Relaxed point defects in Zn4V2O9 (P21)

Each is one defect in a periodic cell, named by the atoms that it adds and removes. Nearby atoms may have rearranged, and its site needn't be the most stable one. Unless it was free, the lattice is the bulk crystal's, which may come from another functional.

Na in place of one Zn atom (NaO72V16Zn31, charge +3, atomic moments summing to 1.8 μB), loosely relaxed in r2SCAN:
120
Lattice="-4.9791 0 -9.1552 9.668 -8.1349 -0.0451 -9.668 -8.1349 0.0451" pbc="T T T"
V -3.494 -6.711 -9.156
O -1.823 -11.134 -8.848
V 0.018 -6.803 -8.779
V -9.663 -6.718 -8.832
O -1.834 -3.063 -8.716
O -6.591 -12.344 -8.569
O -5.154 -6.609 -8.486
O -6.617 -4.215 -8.544
O -5.173 -14.794 -8.441
Zn -3.55 -10.324 -8.369
Zn -3.467 -2.075 -8.372
O 0.841 -10.672 -8.207
O -8.828 -10.69 -8.135
O -6.41 -9.525 -8.07
O 3.26 -9.503 -8.035
O 0.049 -5.321 -7.969
O -9.681 -5.253 -7.905
O -2.537 -14.488 -7.802
O -10.034 -8.01 -7.763
O -2.534 -6.394 -7.742
O -0.278 -8.067 -7.596
Zn -1.931 -12.667 -7.379
O -3.819 -11.959 -7.205
Zn -2.049 -4.538 -7.203
Zn -8.221 -4.171 -7.227
Zn -5.39 -13.084 -7.089
Zn 1.387 -9.057 -7.133
Zn -5.291 -5.055 -7.063
Zn -5.447 -8.202 -7
Zn 4.311 -8.092 -6.985
O -3.87 -3.778 -6.997
O -3.675 -9.087 -6.94
Zn -8.679 -9.122 -6.794
Zn 1.038 -4.06 -6.799
O -3.656 -0.927 -6.804
Zn -2.045 -7.997 -6.582
Zn -11.692 -7.947 -6.523
O -7.304 -7.876 -6.11
O 2.567 -5.042 -6.057
O 2.525 -7.891 -6.041
O -7.022 -5.015 -5.987
O -4.819 -14.603 -5.832
O -4.873 -6.692 -5.838
O -0.811 -3.901 -5.811
O -1.188 -12.005 -5.666
O 1.341 -10.547 -5.577
Zn -3.989 -2.471 -5.576
O -8.173 -10.616 -5.495
O -10.484 -9.208 -5.537
Na -3.373 -10.821 -5.271
O -1.293 -9.302 -5.285
V -7.436 -6.471 -5.067
V 2.278 -6.451 -5.058
O -2.231 -14.86 -4.999
V -0.395 -10.673 -4.995
O -5.624 -10.357 -5.037
O -2.301 -6.713 -4.973
O 4.027 -10.412 -4.654
V -1.01 -2.535 -4.743
O 0.672 -6.409 -4.615
O -9.027 -6.306 -4.609
V -3.831 -14.535 -4.43
V -3.928 -6.637 -4.403
O -2.648 -2.624 -4.169
V 2.478 -10.535 -4.09
V -7.262 -10.536 -4.037
O -3.81 -12.92 -3.879
O -5.233 -10.494 -3.744
Zn -0.909 -14.662 -3.569
O -6.491 -6.572 -3.614
Zn -0.93 -6.548 -3.594
O 3.231 -6.429 -3.598
O -4.138 -5.129 -3.634
O -0.141 -10.747 -3.31
O -4.133 -7.979 -3.29
O 5.579 -7.663 -3.278
O -0.034 -2.52 -3.31
O -7.541 -9.094 -3.154
O 2.348 -11.919 -3.072
O 2.165 -9.135 -3.13
O 2.249 -3.809 -3.128
Zn -2.912 -3.904 -2.602
Zn 3.71 -8.052 -2.447
Zn -5.924 -5.067 -2.396
Zn -2.968 -12.257 -2.269
Zn -6.007 -8.094 -2.334
O -1.3 -5.03 -2.317
O -1.084 -16.002 -2.152
O -1.286 -13.211 -2.23
Zn 0.46 -12.242 -2.093
Zn 0.399 -9.085 -2.05
O -1.081 -7.857 -2.144
Zn 3.393 -5.104 -2.103
Zn 0.421 -4.094 -2.136
Zn -9.261 -9.065 -2.014
Zn 6.731 -8.57 -1.978
Zn -2.911 -8.582 -1.881
O -2.485 -10.473 -1.462
O -4.744 -12.18 -1.377
O -4.591 -3.946 -1.408
O -2.377 -2.277 -1.384
O 4.704 -9.345 -1.301
O 1.393 -13.713 -1.229
O -5.095 -9.406 -1.157
O 1.506 -5.443 -1.172
O -5.806 -6.597 -0.998
O 3.822 -6.717 -0.912
Zn -1.439 -14.469 -0.75
Zn -1.434 -6.259 -0.8
O 0.199 -10.715 -0.714
O 0.242 -2.6 -0.658
O 1.589 -8.295 -0.599
O -8.057 -8.37 -0.508
V 4.686 -10.778 -0.392
O -3.153 -7.084 -0.377
V -5.019 -10.843 -0.27
O 6.524 -7.174 -0.345
V 1.442 -14.876 -0.013
V -1.477 -10.77 -0.043
V -1.399 -2.612 -0.012

Na in place of one Zn atom (NaO72V16Zn31, atomic moments summing to 0.9 μB), loosely relaxed in r2SCAN:
120
Lattice="-4.9791 0 -9.1552 9.668 -8.1349 -0.0451 -9.668 -8.1349 0.0451" pbc="T T T"
V -3.603 -14.896 -9.134
V -3.617 -6.797 -9.126
V -6.411 -2.684 -9.142
V -9.664 -6.723 -8.861
V -0.002 -6.698 -8.9
O -1.788 -11.107 -8.805
O -1.863 -3.055 -8.759
O -6.599 -12.463 -8.671
O -6.596 -4.319 -8.625
O -5.247 -14.828 -8.443
Zn -3.504 -10.237 -8.395
O -5.263 -6.725 -8.426
Zn -3.514 -2.072 -8.38
O 0.878 -10.644 -8.167
O -8.867 -10.635 -8.076
O 3.374 -9.66 -7.974
O 0.053 -5.251 -8.028
O -9.626 -5.245 -8.016
O -6.265 -9.747 -7.887
O -2.569 -14.457 -7.796
O -0.364 -7.973 -7.783
O -2.574 -6.337 -7.808
O -10.049 -7.955 -7.711
Zn -1.984 -12.625 -7.355
O -3.855 -11.966 -7.265
Zn -2.098 -4.497 -7.278
Zn -5.394 -13.132 -7.125
Zn -5.401 -5.029 -7.073
Zn -5.468 -8.202 -6.966
Zn 4.197 -8.154 -7.014
O -3.936 -3.781 -7.007
O -3.645 -9.004 -6.936
Zn 1.053 -12.174 -6.815
Zn 0.963 -9.117 -6.784
Zn 1.016 -4.024 -6.778
O -3.685 -0.917 -6.792
Zn -8.741 -9.127 -6.716
Zn -2.023 -7.95 -6.6
Zn -11.732 -7.914 -6.518
O -7.303 -7.926 -6.114
O 2.373 -7.878 -6.15
O 2.563 -5.036 -6.106
O -7.126 -5.096 -6.04
O -4.88 -14.692 -5.855
O -0.821 -12.005 -5.891
O -0.869 -3.893 -5.865
O -4.888 -6.649 -5.823
O 1.582 -10.63 -5.569
O -0.804 -9.174 -5.562
Zn -4.045 -2.462 -5.581
Na -4.086 -10.661 -5.49
O -10.541 -9.17 -5.508
O -8.231 -10.627 -5.447
V -7.466 -6.519 -5.075
V 2.213 -6.457 -5.133
O -2.307 -14.803 -4.967
O -2.301 -6.749 -4.963
V -1.029 -2.54 -4.764
V -0.96 -10.674 -4.747
O 0.609 -6.333 -4.681
O -9.07 -6.401 -4.626
O 4.09 -10.464 -4.509
V -3.943 -14.688 -4.412
V -3.932 -6.639 -4.396
O -5.757 -10.355 -4.285
O -2.666 -2.646 -4.199
O -2.497 -10.759 -4.065
V 2.478 -10.569 -4.081
V -7.335 -10.529 -3.937
O 3.174 -6.508 -3.696
Zn -0.941 -14.659 -3.561
O -4.134 -13.187 -3.628
O -6.496 -6.576 -3.644
Zn -0.927 -6.527 -3.571
O -4.119 -5.143 -3.603
O 0.088 -10.685 -3.365
O 5.523 -7.899 -3.368
O -4.144 -7.971 -3.284
O -0.108 -2.554 -3.315
O 2.18 -9.11 -3.145
O 2.359 -11.989 -3.044
O -7.657 -9.063 -3.004
O 2.258 -3.835 -2.954
Zn -2.917 -3.854 -2.6
Zn -2.909 -11.984 -2.55
Zn -6.041 -8.14 -2.382
Zn 3.66 -8.068 -2.423
Zn -5.896 -5.072 -2.396
Zn 3.737 -5.008 -2.424
O -1.286 -13.116 -2.343
O -1.321 -5.006 -2.336
Zn 0.521 -12.249 -2.173
O -1.114 -15.955 -2.125
Zn 0.439 -9.083 -2.107
O -1.041 -7.844 -2.149
Zn 0.456 -4.111 -2.123
Zn -9.335 -9.074 -1.969
Zn -2.878 -8.55 -1.903
Zn 6.717 -8.546 -1.919
O -4.588 -12.032 -1.383
O -4.589 -3.892 -1.417
O -2.405 -2.252 -1.36
O -2.416 -10.363 -1.317
O 1.31 -13.786 -1.238
O 4.697 -9.291 -1.216
O 1.268 -5.651 -1.184
O -5.091 -9.333 -1.105
O 3.865 -6.556 -1.089
O -5.808 -6.596 -1.035
Zn -1.495 -14.262 -0.762
O 0.254 -10.772 -0.721
Zn -1.494 -6.133 -0.744
O 0.217 -2.631 -0.686
O 1.598 -8.403 -0.551
O -8.1 -8.393 -0.41
O -3.147 -7.115 -0.401
O 6.515 -7.08 -0.438
V -5.01 -10.786 -0.253
V 4.727 -10.752 -0.349
V -1.385 -10.833 -0.009

Na in place of one Zn atom (NaO72V16Zn31, charge +2, atomic moments summing to 0.9 μB), loosely relaxed in r2SCAN:
120
Lattice="-4.9791 0 -9.1552 9.668 -8.1349 -0.0451 -9.668 -8.1349 0.0451" pbc="T T T"
V -3.611 -14.888 -9.134
V -6.444 -2.671 -9.132
V -3.511 -6.702 -9.039
V 0.063 -6.635 -8.955
O -1.743 -11.267 -8.856
Zn -3.217 -10.082 -8.866
V -9.637 -6.762 -8.866
O -1.841 -3.02 -8.739
O -6.469 -12.383 -8.64
O -6.607 -4.305 -8.592
O -5.282 -14.869 -8.45
O -5.184 -6.642 -8.396
Zn -3.501 -2.042 -8.376
O 0.873 -10.712 -8.177
O -8.814 -10.59 -8.091
O 0.127 -5.198 -8.078
O -6.066 -9.619 -7.977
O 3.274 -9.624 -7.977
O -9.553 -5.304 -7.973
O -2.625 -14.424 -7.779
O -10.146 -7.979 -7.762
O -0.141 -7.903 -7.782
O -2.479 -6.314 -7.692
Zn -1.751 -12.722 -7.461
Zn -2.111 -4.405 -7.263
Zn -5.617 -13.341 -7.167
O -3.838 -12.097 -7.129
O -3.926 -10.743 -7.065
Zn 4.2 -8.201 -6.991
Zn -5.818 -8.025 -7.026
Zn -5.364 -4.999 -7.045
O -3.939 -3.743 -6.991
Zn 1.106 -12.2 -6.778
Zn 1.08 -9.194 -6.846
Zn 0.994 -3.966 -6.772
O -3.707 -0.919 -6.771
Zn -8.886 -9.118 -6.707
Zn -11.78 -7.905 -6.524
Zn -1.308 -7.393 -6.312
O 2.41 -7.903 -6.099
O -7.531 -7.835 -6.114
O -7.036 -5.097 -6.001
O 2.471 -5.042 -6.044
O -0.84 -12.011 -5.915
O -4.8 -6.883 -5.866
O -0.864 -3.881 -5.855
O -4.941 -14.682 -5.819
O -0.867 -9.203 -5.68
O 1.664 -10.647 -5.594
O -10.58 -9.125 -5.473
Zn -4.047 -2.455 -5.542
O -8.312 -10.581 -5.429
V 2.105 -6.501 -5.12
O -2.347 -14.796 -4.968
Na -4.439 -11.504 -5.001
V -7.509 -6.458 -5.019
O 0.42 -6.512 -4.884
V -1.076 -10.668 -4.812
O -2.278 -6.671 -4.827
V -1.007 -2.519 -4.748
O -5.842 -10.04 -4.451
O -9.059 -6.142 -4.499
V -3.972 -14.714 -4.401
O 4.115 -10.429 -4.435
V -3.953 -6.668 -4.384
O -2.645 -2.639 -4.186
O -2.609 -10.771 -4.101
V 2.496 -10.573 -4.075
V -7.36 -10.4 -3.964
O -6.439 -6.606 -3.675
O -4.183 -5.11 -3.711
Zn -0.976 -14.663 -3.588
O -4.203 -13.231 -3.58
O 2.948 -6.497 -3.627
O 0.023 -10.686 -3.48
Zn -0.868 -6.446 -3.459
O 5.447 -7.919 -3.37
O -0.111 -2.54 -3.287
O -4.104 -7.914 -3.191
O 2.366 -12.005 -3.063
O 2.152 -9.142 -3.091
O -7.72 -8.966 -3.011
O 2.334 -3.714 -2.97
Zn -2.896 -3.89 -2.654
Zn -2.898 -11.984 -2.508
O -1.298 -13.101 -2.362
Zn -6.043 -8.142 -2.371
Zn 3.623 -8.072 -2.408
Zn -5.866 -5.076 -2.433
Zn 3.673 -5.005 -2.359
Zn 0.513 -12.279 -2.305
O -1.262 -4.951 -2.272
O -1.134 -15.958 -2.163
Zn 0.392 -9.082 -2.21
O -0.998 -7.8 -2.088
Zn 0.528 -4.034 -2.077
Zn 6.71 -8.568 -1.976
Zn -9.358 -9.061 -1.939
Zn -2.825 -8.523 -1.871
O -4.581 -12.019 -1.382
O -4.515 -3.958 -1.442
O -2.367 -10.348 -1.305
O -2.447 -2.253 -1.347
O 1.272 -13.786 -1.235
O 4.651 -9.336 -1.199
O -5.086 -9.331 -1.114
O 3.815 -6.57 -1.059
O 1.372 -5.523 -1.07
O -5.776 -6.57 -1.03
O 0.308 -10.76 -0.854
Zn -1.425 -14.308 -0.843
Zn -1.489 -6.065 -0.678
O 6.516 -7.001 -0.591
O 0.191 -2.583 -0.648
V 4.785 -10.817 -0.392
O -8.083 -8.383 -0.399
O 1.64 -8.34 -0.441
O -3.086 -7.16 -0.327
V -4.987 -10.769 -0.248
V -1.28 -10.77 -0.04

Na in place of one Zn atom (NaO144V32Zn63, charge -1), loosely relaxed in r2SCAN:
240
Lattice="-4.9791 8.1349 -9.1552 -4.9791 -8.1349 -9.1552 -14.3568 8.1349 9.2455" pbc="T T T"
Zn -10.437 -0.009 -16.14
O -9.847 1.553 -15.013
V -12.436 1.629 -14.25
O -14.042 1.725 -13.786
V -8.939 1.547 -13.549
O -7.639 -2.641 -13.361
O -11.457 1.475 -12.87
O -9.026 3.045 -12.806
O -9.117 0.206 -12.413
O -12.516 4.37 -12.287
Zn -7.909 -3.844 -11.744
Zn -17.589 4.284 -11.687
Zn -7.886 4.294 -11.737
O -6.285 -4.975 -11.513
Zn -10.975 0.034 -11.525
O -15.971 3.149 -11.454
O -6.271 3.156 -11.496
Na -11.005 3.109 -11.415
Zn -14.196 4.054 -11.298
Zn -7.862 -0.397 -11.045
O -7.385 -2.237 -10.522
O -17.069 5.891 -10.453
O -7.307 5.929 -10.52
O -9.392 4.253 -10.425
O -10.057 -1.244 -10.274
O -13.339 2.543 -10.329
O -9.97 6.939 -10.319
O -19.727 6.937 -10.21
O -10.929 1.375 -10
Zn -6.465 -6.111 -9.917
Zn -16.097 1.994 -9.865
Zn -6.491 2.024 -9.901
O -14.396 5.519 -9.824
O -13.103 -0.272 -9.601
O -8.16 1.049 -9.578
V -9.977 -2.686 -9.413
V -19.641 5.481 -9.362
V -9.91 5.501 -9.411
V -6.371 -2.677 -9.179
V -6.331 5.456 -9.173
V -13.185 1.383 -9.118
V -16.036 5.454 -9.121
V -9.685 1.397 -8.812
O -11.479 5.084 -8.752
O -6.568 -4.304 -8.664
O -6.564 3.826 -8.654
O -16.24 3.828 -8.603
O -5.225 -6.679 -8.457
O -5.242 1.443 -8.44
O -14.858 1.461 -8.407
Zn -13.127 6.062 -8.363
O -8.838 -2.527 -8.099
O -8.801 5.651 -8.054
O -9.67 2.874 -7.956
O -18.509 5.625 -8.034
O -6.281 -1.537 -7.947
O -15.955 6.585 -7.881
O -6.227 6.588 -7.941
O -10.027 0.16 -7.657
O -12.277 1.813 -7.698
O -19.717 8.309 -7.668
O -10.054 8.298 -7.734
Zn -11.706 3.657 -7.266
Zn -5.404 -4.986 -7.066
Zn -15.02 3.118 -7.063
Zn -5.399 3.139 -7.081
O -3.932 -3.738 -7.016
Zn -15.128 -0.012 -6.983
Zn -5.466 -0.032 -6.976
O -13.558 4.375 -6.985
O -3.922 4.374 -7.004
Zn -15.131 8.091 -6.933
O -13.353 -0.924 -6.768
Zn -8.638 4.099 -6.754
O -13.327 7.213 -6.771
Zn -8.657 -4.043 -6.723
Zn -8.728 -0.988 -6.734
Zn -18.282 4.09 -6.705
Zn -18.394 7.149 -6.692
O -22.995 7.224 -6.72
Zn -8.722 7.159 -6.723
Zn -11.744 0.219 -6.512
Zn -21.386 8.364 -6.47
Zn -11.712 8.351 -6.533
O -7.297 8.37 -6.164
O -7.294 0.236 -6.106
O -16.972 8.358 -6.061
O -7.123 -5.055 -6.045
O -16.755 3.073 -6.002
O -7.124 3.07 -6.043
O -10.529 -3.904 -5.799
O -14.571 1.514 -5.766
O -4.892 1.531 -5.831
O -20.159 4.239 -5.776
O -10.505 4.266 -5.804
O -14.58 9.643 -5.762
Zn -4.063 -2.445 -5.567
Zn -13.702 5.676 -5.554
Zn -4.049 5.701 -5.589
O -8.196 -2.452 -5.512
O -10.569 -1.05 -5.507
O -8.128 5.644 -5.458
O -20.166 7.074 -5.481
O -10.5 7.098 -5.51
O -17.792 5.64 -5.439
V -7.462 1.645 -5.075
V -17.112 1.646 -5.047
V -17.138 9.767 -5.026
O -11.99 1.425 -4.885
O -21.648 9.529 -4.863
O -11.988 9.554 -4.909
V -10.758 -2.538 -4.713
V -20.361 5.587 -4.677
V -10.702 5.606 -4.707
O -18.721 1.774 -4.613
O -9.068 1.762 -4.624
O -18.743 9.885 -4.588
O -5.602 -2.318 -4.475
O -5.571 5.824 -4.458
V -3.932 1.541 -4.413
O -15.241 5.832 -4.438
V -13.627 1.525 -4.336
V -13.62 9.65 -4.343
O -12.394 -2.653 -4.151
O -2.656 -2.611 -4.194
V -7.234 -2.381 -4.069
O -12.339 5.508 -4.144
V -16.846 5.71 -3.994
V -7.179 5.699 -4.017
O -16.182 1.573 -3.588
O -6.501 1.581 -3.64
O -4.135 3.033 -3.616
O -16.194 9.705 -3.576
Zn -10.602 1.629 -3.509
O -13.82 3.024 -3.546
Zn -20.293 9.76 -3.476
Zn -10.596 9.761 -3.528
O -13.819 11.141 -3.544
O -9.86 -2.487 -3.267
O -4.129 0.199 -3.313
O -19.406 5.59 -3.253
O -9.752 5.588 -3.282
O -13.82 0.182 -3.228
O -13.819 8.309 -3.236
O -7.559 -0.957 -3.079
O -17.008 4.299 -2.963
O -7.347 4.28 -2.992
O -17.197 7.135 -3.031
O -7.525 7.114 -3.046
O -17.017 12.427 -2.956
Zn -12.605 4.291 -2.539
Zn -6.005 0.012 -2.376
Zn -5.914 3.072 -2.383
Zn -15.693 0.027 -2.311
Zn -15.593 3.081 -2.335
O -10.986 3.16 -2.292
Zn -15.689 8.163 -2.306
Zn -15.594 11.215 -2.334
O -10.726 0.325 -2.074
Zn -18.843 4.042 -2.083
Zn -9.177 4.031 -2.125
O -10.725 8.44 -2.105
Zn -18.839 12.166 -2.077
Zn -9.255 -0.925 -2.028
Zn -18.92 7.199 -1.986
Zn -9.257 7.194 -2.03
O -20.382 8.451 -2.038
Zn -2.893 -0.396 -1.892
Zn -12.553 -0.41 -1.84
Zn -12.555 7.724 -1.842
O -4.587 4.203 -1.393
O -14.277 4.24 -1.346
O -12.087 5.889 -1.306
O -14.278 12.373 -1.348
O -8.378 2.511 -1.167
O -18.022 2.529 -1.141
O -14.738 6.941 -1.057
O -18.021 10.65 -1.124
O -5.815 1.547 -1.03
O -15.476 1.561 -0.984
O -15.462 9.696 -0.982
Zn -11.161 2.016 -0.698
O -9.426 5.49 -0.669
O -19.081 5.521 -0.635
O -19.041 13.641 -0.634
O -17.732 -0.235 -0.421
O -8.071 -0.247 -0.448
O -12.812 1.022 -0.351
O -3.137 1.039 -0.409
O -17.731 7.889 -0.414
O -12.792 9.16 -0.358
V -14.666 5.484 -0.208
V -11.067 5.443 0.031
V -17.94 1.393 0.096
V -8.286 1.378 0.069
V -17.955 9.514 0.109
V -4.68 1.418 0.298
V -14.33 9.555 0.345
V -14.35 1.419 0.351
O -16.202 5.092 0.498
O -6.541 5.063 0.452
O -16.195 13.217 0.503
O -11.286 3.818 0.561
O -9.93 1.442 0.775
Zn -8.18 6.075 0.792
Zn -17.859 6.077 0.856
Zn -17.838 14.219 0.85
O -13.532 5.625 1.118
O -14.27 2.875 1.199
O -4.615 2.866 1.161
O -14.259 11.009 1.199
O -10.977 6.589 1.254
O -16.921 1.832 1.436
O -7.268 1.821 1.407
O -16.927 9.957 1.44
O -14.725 8.311 1.48
Zn -6.795 3.655 1.948
Zn -16.464 3.661 1.991
Zn -16.448 11.785 1.99
Zn -10.097 3.119 2.126
O -8.637 4.367 2.186
O -18.024 7.224 2.445
Zn -13.327 4.093 2.454
Zn -13.405 7.155 2.462
Zn -16.4 8.352 2.665
O -11.981 8.37 3.073
O -11.815 3.063 3.173
O -15.199 4.251 3.38
Zn -8.767 5.689 3.601
O -12.822 5.643 3.712
O -15.181 7.094 3.678
O -16.652 9.58 4.268
V -15.383 5.603 4.48
O -10.286 5.83 4.737
V -11.891 5.708 5.17
Zn -15.276 9.765 5.664
O -14.42 5.587 5.897
O -12.229 7.141 6.126
O -15.405 8.456 7.089
Zn -13.949 7.197 7.174

Sn in place of one V atom (O72SnV15Zn32, charge -1), loosely relaxed in r2SCAN:
120
Lattice="-4.9791 0 -9.1552 9.668 -8.1349 -0.0451 -9.668 -8.1349 0.0451" pbc="T T T"
V -6.447 -10.775 -9.143
V -3.605 -6.757 -9.135
V 0.016 -6.743 -8.913
V -9.627 -6.755 -8.786
O -1.851 -11.178 -8.671
O -1.843 -3.105 -8.746
O -6.621 -12.394 -8.621
O -6.621 -4.316 -8.611
O -5.187 -14.75 -8.45
Zn -3.461 -2.013 -8.487
Zn -3.525 -10.215 -8.389
O -5.25 -6.68 -8.44
O 0.838 -10.651 -8.177
O -8.823 -10.696 -8.103
O 3.371 -9.655 -8.022
O -9.405 -5.292 -8.002
O 0.109 -5.3 -8.049
O -6.375 -9.613 -7.918
O -0.403 -7.985 -7.78
O -2.581 -6.312 -7.798
O -9.89 -8.02 -7.655
O -2.276 -14.444 -7.642
Zn -2.14 -12.601 -7.161
Zn -2.135 -4.477 -7.245
Zn -5.383 -13.185 -7.113
Zn 4.236 -8.128 -7.119
Zn -5.406 -4.987 -7.064
O -3.965 -11.883 -7.002
Zn -5.467 -8.145 -6.976
O -3.946 -3.746 -7.016
O -3.623 -0.886 -6.872
Zn 1.061 -12.153 -6.787
Zn 0.954 -9.1 -6.848
O -3.689 -9.049 -6.807
Zn 1.035 -4.08 -6.8
Zn -8.599 -9.171 -6.738
Zn -2.069 -7.913 -6.567
Zn -11.666 -7.911 -6.461
O 2.371 -7.887 -6.193
O 2.568 -5.081 -6.079
O -7.263 -7.892 -6.044
O -7.105 -5.045 -5.991
O -0.842 -3.918 -5.87
O -4.862 -14.786 -5.812
O -0.812 -12.028 -5.847
O -4.907 -6.587 -5.821
Zn -4.048 -10.568 -5.577
O 1.475 -10.566 -5.582
O -0.868 -9.178 -5.564
Zn -4.032 -2.39 -5.639
O -8.114 -10.672 -5.511
O -10.51 -9.221 -5.505
V 2.209 -6.505 -5.129
V -7.424 -6.473 -5.028
O -2.305 -14.872 -4.863
O -2.337 -6.736 -4.948
V -1.021 -10.668 -4.764
V -1.052 -2.572 -4.763
O 4.077 -10.199 -4.661
O 0.603 -6.37 -4.672
O -9.027 -6.363 -4.568
O -5.566 -10.509 -4.452
V -3.955 -14.76 -4.364
V -3.979 -6.611 -4.374
O -2.661 -10.793 -4.207
V 2.488 -10.423 -4.174
O -2.691 -2.657 -4.213
V -7.184 -10.598 -4.051
O 3.184 -6.556 -3.698
O -4.153 -13.242 -3.613
O -6.46 -6.532 -3.584
Zn -0.954 -6.502 -3.58
O -4.104 -5.128 -3.598
Zn -0.907 -14.628 -3.523
O -0.101 -10.66 -3.317
O -4.172 -7.987 -3.287
O 5.523 -7.957 -3.28
O -0.082 -2.568 -3.347
O 2.377 -11.833 -3.231
O -7.527 -9.127 -3.195
O 2.081 -9.041 -3.15
O 2.302 -3.842 -3.017
Zn -2.945 -11.993 -2.588
Zn -2.994 -3.858 -2.571
Zn -6.022 -8.168 -2.354
Zn 3.645 -8.115 -2.414
Zn 3.733 -5.063 -2.433
O -1.337 -13.122 -2.302
O -1.341 -4.981 -2.342
Zn 0.433 -12.164 -2.154
Zn -6.206 -5.045 -2.208
Zn 0.465 -4.125 -2.17
O -1.018 -15.974 -2.131
Zn -9.245 -9.119 -2.056
Zn 0.404 -9.048 -2.07
O -1.064 -7.813 -2.148
Zn 6.825 -8.553 -1.944
Zn -2.893 -8.547 -1.916
O 1.606 -13.407 -1.359
O -4.602 -12.088 -1.391
O -2.447 -10.378 -1.372
O -4.72 -3.949 -1.399
O -2.456 -2.273 -1.377
O 4.515 -9.374 -1.161
O 1.295 -5.646 -1.235
O -5.085 -9.4 -1.113
O 3.858 -6.588 -1.077
O -5.869 -6.698 -0.929
Zn -1.514 -6.126 -0.756
Zn -1.465 -14.269 -0.709
O 0.18 -10.693 -0.682
O 0.192 -2.708 -0.711
O -7.991 -8.607 -0.605
O 1.588 -8.384 -0.485
O -3.157 -7.137 -0.446
O 6.538 -7.145 -0.449
V -4.998 -10.844 -0.256
V 4.631 -10.816 -0.302
Sn -8.002 -6.739 -0.044
V -1.437 -2.7 -0.015

Sn in place of one V atom (O72SnV15Zn32, charge +1), loosely relaxed in r2SCAN:
120
Lattice="-4.9791 0 -9.1552 9.668 -8.1349 -0.0451 -9.668 -8.1349 0.0451" pbc="T T T"
V -3.584 -6.774 -9.155
V -6.479 -10.767 -9.144
Sn -12.937 -6.94 -8.908
V 0.005 -6.752 -8.892
V -9.597 -6.734 -8.754
O -1.881 -3.241 -8.78
O -1.86 -11.189 -8.702
O -6.466 -4.307 -8.688
O -6.652 -12.365 -8.615
O -5.243 -6.735 -8.457
O -5.203 -14.72 -8.419
Zn -3.523 -10.202 -8.387
Zn -3.531 -2.334 -8.25
O -8.893 -10.748 -8.103
O 0.827 -10.658 -8.144
O -9.298 -5.255 -8.038
O 0.042 -5.323 -7.98
O -6.5 -9.561 -7.921
O -6.163 -1.611 -7.853
O -12.993 -8.618 -7.767
O -0.429 -8.019 -7.803
O -2.618 -6.37 -7.775
O -2.123 -14.31 -7.561
O -9.691 -7.948 -7.55
Zn -1.986 -4.601 -7.281
Zn -5.398 -5.075 -7.16
Zn -5.416 -13.172 -7.104
Zn -2.183 -12.488 -7.09
Zn 4.112 -8.093 -7.146
O -4.021 -11.859 -6.964
Zn -5.448 -8.176 -6.974
Zn -8.364 -9.21 -6.868
O -3.895 -3.813 -6.938
O -3.703 -9.078 -6.795
Zn 0.891 -9.115 -6.796
Zn 1.028 -4.075 -6.758
Zn 1.043 -12.164 -6.724
Zn -2.087 -7.943 -6.563
Zn -11.482 -7.824 -6.46
O 2.311 -7.89 -6.196
O 2.578 -5.086 -6.074
O -7.053 -5.042 -6.016
O -7.174 -7.896 -5.932
O 4.87 -6.802 -5.882
O -0.814 -12.007 -5.805
O -4.853 -6.602 -5.845
O -0.867 -3.961 -5.82
O -8.082 -10.622 -5.484
Zn -4.126 -10.567 -5.521
O 1.468 -10.583 -5.542
O -10.654 -9.293 -5.544
O -0.882 -9.161 -5.544
V 2.185 -6.504 -5.125
Zn -4.2 -3.333 -5.115
V -7.373 -6.441 -5.003
O -2.341 -6.731 -4.947
O -2.263 -14.954 -4.812
V -1.11 -2.605 -4.753
V -1.06 -10.646 -4.731
O 0.583 -6.338 -4.684
O 4.069 -10.321 -4.635
O -8.981 -6.339 -4.565
V -3.924 -14.822 -4.367
O -5.609 -10.335 -4.352
V -3.972 -6.548 -4.394
O -2.701 -10.783 -4.185
V 2.47 -10.474 -4.132
O -2.694 -2.667 -4.069
V -7.225 -10.534 -3.975
O -4.082 -4.923 -3.822
O -4.149 -13.275 -3.667
O 3.154 -6.57 -3.698
Zn -0.949 -6.507 -3.588
O -6.358 -6.448 -3.57
Zn -0.844 -14.66 -3.486
O -0.038 -2.612 -3.396
O -0.14 -10.622 -3.289
O 5.473 -7.967 -3.26
O 2.1 -9.067 -3.153
O -4.144 -7.863 -3.234
O 2.293 -11.87 -3.141
O 2.331 -3.849 -3.057
O -7.585 -9.128 -2.927
Zn -2.944 -12.05 -2.594
Zn 3.758 -5.091 -2.466
Zn -5.977 -8.12 -2.386
Zn 3.625 -8.126 -2.38
Zn -2.95 -3.92 -2.439
O -1.299 -13.137 -2.294
O -1.315 -5.004 -2.327
Zn -9.402 -9.139 -2.209
O -1.057 -7.822 -2.157
Zn 0.486 -4.115 -2.172
O -1.147 -16.053 -2.127
Zn 0.412 -12.132 -2.141
Zn 0.415 -9.044 -2.072
Zn -6.218 -5.06 -2.139
Zn -2.873 -8.574 -1.937
Zn 6.695 -8.608 -1.896
O -8.525 -6.67 -1.673
O -4.593 -12.13 -1.406
O -2.476 -10.4 -1.375
O -4.695 -4.034 -1.384
O -2.427 -2.281 -1.29
O 1.593 -13.412 -1.197
O 4.579 -9.436 -1.18
O 1.297 -5.601 -1.197
O -5.191 -9.445 -1.097
O 3.834 -6.608 -1.052
Zn -1.422 -14.354 -0.752
O -5.998 -6.836 -0.789
Zn -1.479 -6.216 -0.791
O 0.161 -10.684 -0.651
O 0.293 -2.523 -0.747
O 1.614 -8.396 -0.521
O -3.198 -7.114 -0.523
O 6.529 -7.139 -0.417
V -5.044 -10.901 -0.27
V 4.654 -10.863 -0.284
V -1.34 -2.674 -0.001
